Relaxed surfaces of In4Sb3As (P-43m)

Miller indices refer to the conventional cell with roughly a = 6.5 Å. A slab's termination, or an adsorbate's site, needn't be the most stable one. Unless it was free, the lattice is the bulk crystal's, which may come from another functional.

A (110) slab (2 As, 8 In and 6 Sb atoms), relaxed in RPBE with the first 8 atoms held:
16
Lattice="6.6032 0 0 0 9.3383 0 0 0 21.4213" pbc="T T F"
In 1.596 4.669 9.427
Sb 3.302 2.335 9.505
Sb 3.302 7.004 9.505
In 1.596 0 9.582
As 0 0 11.839
In 5.007 2.257 11.839
Sb 0 4.669 11.839
In 5.007 7.081 11.839
Sb 0.344 0 6.931
As 0.235 4.669 7.059
In 5.527 2.396 7.687
In 5.527 6.943 7.687
In 2.073 0 13.552
In 2.248 4.669 13.612
Sb 3.586 2.271 14.409
Sb 3.586 7.067 14.409

A (110) slab (2 As, 8 In and 6 Sb atoms), relaxed in RPBE with the first 8 atoms held:
16
Lattice="6.6032 0 0 0 9.3383 0 0 0 21.4213" pbc="T T F"
Sb 0.344 0 5.681
As 0.235 4.669 5.809
In 5.527 2.396 6.437
In 5.527 6.943 6.437
In 1.596 4.669 8.177
In 1.596 0 8.332
Sb 3.302 2.335 8.255
Sb 3.302 7.004 8.255
As 6.551 0 10.534
Sb 6.594 4.669 10.595
In 4.942 2.256 10.703
In 4.942 7.082 10.703
In 1.976 0 12.298
In 2.198 4.669 12.406
Sb 3.497 2.25 13.236
Sb 3.497 7.088 13.236

A (110) slab with N added as an adsorbate (2 As, 8 In, 1 N and 6 Sb atoms), relaxed in RPBE with the first 8 atoms held:
17
Lattice="6.6032 0 0 0 9.3383 0 0 0 21.4213" pbc="T T F"
Sb 3.586 2.271 5.762
Sb 3.586 7.067 5.762
In 2.073 0 6.619
In 2.248 4.669 6.559
As 0 0 8.332
In 5.007 2.257 8.332
Sb 0 4.669 8.332
In 5.007 7.081 8.332
In 1.494 0.008 10.677
Sb 3.304 2.286 10.744
In 1.625 4.683 10.742
Sb 3.308 7.048 10.658
N 0.209 5.284 12.269
In 5.463 7.058 12.533
In 5.258 2.116 12.91
Sb 0.417 9.25 13.396
As 6.057 4.618 13.788

A (110) slab with N added as an adsorbate (2 As, 8 In, 1 N and 6 Sb atoms), relaxed in RPBE with the first 8 atoms held:
17
Lattice="6.6032 0 0 0 9.3383 0 0 0 21.4213" pbc="T T F"
Sb 3.586 2.271 5.762
Sb 3.586 7.067 5.762
In 2.073 0 6.619
In 2.248 4.669 6.559
As 0 0 8.332
In 5.007 2.257 8.332
Sb 0 4.669 8.332
In 5.007 7.081 8.332
Sb 3.3 2.301 10.659
In 1.51 9.315 10.655
In 1.626 4.689 10.774
Sb 3.349 7.013 10.782
N 0.147 0.577 12.209
In 5.62 2.427 12.294
In 5.371 6.627 12.906
As 0.363 4.501 13.194
Sb 6.219 9.174 14.029

A (110) slab with N added as an adsorbate (2 As, 8 In, 1 N and 6 Sb atoms), relaxed in RPBE with the first 8 atoms held:
17
Lattice="6.6032 0 0 0 9.3383 0 0 0 21.4213" pbc="T T F"
Sb 0.344 0 5.681
As 0.235 4.669 5.809
In 5.527 2.396 6.437
In 5.527 6.943 6.437
In 1.596 4.669 8.177
In 1.596 0 8.332
Sb 3.302 2.335 8.255
Sb 3.302 7.004 8.255
As 6.581 9.335 10.521
In 4.986 2.281 10.701
Sb 0.054 4.677 10.699
In 4.936 7.076 10.676
In 2.114 0.061 12.132
N 3.438 7.652 12.107
In 2.036 4.413 12.833
Sb 3.658 2.11 13.303
Sb 2.802 6.99 13.933

A (110) slab with H added as an adsorbate (2 As, 1 H, 8 In and 6 Sb atoms), relaxed in RPBE with the first 8 atoms held:
17
Lattice="6.6032 0 0 0 9.3383 0 0 0 21.4213" pbc="T T F"
Sb 3.586 2.271 5.762
Sb 3.586 7.067 5.762
In 2.073 0 6.619
In 2.248 4.669 6.559
As 0 0 8.332
In 5.007 2.257 8.332
Sb 0 4.669 8.332
In 5.007 7.081 8.332
In 1.431 0 10.683
Sb 3.268 2.265 10.691
In 1.651 4.669 10.725
Sb 3.268 7.073 10.691
In 5.279 2.148 12.727
In 5.279 7.191 12.727
As 6.401 4.669 12.783
Sb 0.389 0 13.458
H 0.749 4.669 13.989

A (110) slab with H added as an adsorbate (2 As, 1 H, 8 In and 6 Sb atoms), relaxed in RPBE with the first 8 atoms held:
17
Lattice="6.6032 0 0 0 9.3383 0 0 0 21.4213" pbc="T T F"
Sb 3.586 2.271 5.762
Sb 3.586 7.067 5.762
In 2.073 0 6.619
In 2.248 4.669 6.559
As 0 0 8.332
In 5.007 2.257 8.332
Sb 0 4.669 8.332
In 5.007 7.081 8.332
In 1.542 0 10.619
Sb 3.269 2.346 10.695
Sb 3.269 6.992 10.695
In 1.528 4.669 10.795
In 5.341 2.674 12.636
In 5.341 6.665 12.636
Sb 6.436 0 13.023
As 0.323 4.669 13.301
H 1.128 0 14.17

A (110) slab with C added as an adsorbate (2 As, 1 C, 8 In and 6 Sb atoms), relaxed in RPBE with the first 8 atoms held:
17
Lattice="6.6032 0 0 0 9.3383 0 0 0 21.4213" pbc="T T F"
Sb 3.586 2.271 5.762
Sb 3.586 7.067 5.762
In 2.073 0 6.619
In 2.248 4.669 6.559
As 0 0 8.332
In 5.007 2.257 8.332
Sb 0 4.669 8.332
In 5.007 7.081 8.332
In 1.574 0.013 10.61
Sb 3.32 2.302 10.734
Sb 3.283 7.005 10.656
In 1.498 4.626 10.855
In 5.628 7.179 12.283
C 6.577 5.143 12.408
In 5.25 1.973 12.9
Sb 0.537 9.274 13.36
As 5.446 4.539 13.699

A (110) slab with C added as an adsorbate (2 As, 1 C, 8 In and 6 Sb atoms), relaxed in RPBE with the first 8 atoms held:
17
Lattice="6.6032 0 0 0 9.3383 0 0 0 21.4213" pbc="T T F"
Sb 3.586 2.271 5.762
Sb 3.586 7.067 5.762
In 2.073 0 6.619
In 2.248 4.669 6.559
As 0 0 8.332
In 5.007 2.257 8.332
Sb 0 4.669 8.332
In 5.007 7.081 8.332
Sb 3.322 2.284 10.685
In 1.71 4.689 10.697
In 1.408 9.305 10.747
Sb 3.35 7.052 10.763
In 5.73 2.55 12.23
C 0.014 0.52 12.393
In 5.372 6.572 12.833
As 0.48 4.596 13.149
Sb 5.631 9.166 14.035

A (320) slab (6 As, 24 In and 18 Sb atoms), relaxed in r2SCAN+rVV10 with the first 20 atoms held:
48
Lattice="6.413 0 0 0 23.1225 0 0 0 26.2681" pbc="T T F"
As 0 7.115 11.094
Sb 3.207 18.676 11.094
In 4.866 9.26 11.523
In 1.547 20.915 11.461
Sb 3.207 0 11.984
Sb 0 11.561 11.984
In 4.866 13.862 12.444
In 1.547 2.208 12.506
Sb 3.207 4.447 12.873
As 0 16.008 12.873
In 1.547 6.686 13.24
In 4.866 18.153 13.302
Sb 3.207 8.893 13.762
Sb 0 20.455 13.762
In 4.866 22.756 14.222
In 1.547 11.101 14.285
As 0 1.779 14.652
Sb 3.207 13.34 14.652
In 1.547 15.579 15.018
In 4.866 3.924 15.081
Sb 3.497 0.879 7.225
Sb 3.487 5.51 8.108
In 1.597 22.401 8.26
In 2.19 3.093 8.507
Sb 3.524 9.769 9.033
In 1.979 7.478 9.445
As 6.209 21.066 9.387
In 4.853 0.313 9.738
In 5.778 18.049 9.735
Sb 3.506 14.337 9.92
Sb 0.002 2.648 10.161
In 2.191 11.878 10.278
In 4.81 5.003 10.599
In 1.797 16.253 10.983
In 5.408 8.531 15.505
Sb 3.214 17.764 15.543
Sb 0.296 6.07 15.713
In 1.542 19.961 16.083
Sb 3.004 22.291 16.32
In 5.387 12.941 16.375
As 0.227 10.639 16.538
In 1.544 1.577 16.879
In 5.375 17.556 17.312
Sb 3.756 3.235 17.62
Sb 0.339 15.104 17.561
In 5.265 21.967 17.928
As 0.137 19.677 18.312
Sb 5.785 1.478 18.767

A (311) slab (6 As, 24 In and 18 Sb atoms), relaxed in r2SCAN+rVV10 with the first 20 atoms held:
48
Lattice="9.0694 0 0 4.5347 15.0399 0 0 0 25.874" pbc="T T F"
In 9.069 12.353 10.902
In 2.188 4.809 11.037
In 6.881 4.809 11.037
In 4.535 12.21 10.97
Sb 4.535 5.469 12.437
As 9.069 5.469 12.437
Sb 6.802 12.989 12.437
Sb 11.337 12.989 12.437
In 4.535 8.251 12.836
In 9.069 8.108 12.903
In 2.347 0.708 12.971
In 6.723 0.708 12.971
As 4.535 1.367 14.37
Sb 9.069 1.367 14.37
Sb 6.802 8.887 14.37
Sb 11.337 8.887 14.37
In 4.535 4.006 14.837
In 9.069 4.15 14.769
In 6.723 11.646 14.904
In 11.416 11.646 14.904
In 6.895 11.436 8.027
In 11.244 11.436 8.027
As 9.069 13.045 8.258
Sb 4.535 13.224 8.27
Sb 3.079 6.059 8.501
Sb 5.99 6.059 8.501
In 6.596 8.737 9.192
In 11.543 8.737 9.192
In 9.069 0.646 9.614
In 4.535 0.3 9.743
Sb 2.315 1.987 10.415
Sb 6.754 1.987 10.415
Sb 9.069 9.471 10.477
As 4.535 9.619 10.636
As 4.535 12.617 16.209
Sb 9.069 12.802 16.306
Sb 2.27 4.571 16.406
Sb 6.8 4.571 16.406
In 6.825 7.467 16.911
In 11.314 7.467 16.911
In 4.535 0.925 16.985
In 9.069 1.428 17.162
In 4.535 10.437 17.467
In 9.069 10.368 17.546
Sb 2.391 2.372 18.314
Sb 6.678 2.372 18.314
As 9.069 7.995 18.353
Sb 4.535 8.012 18.621
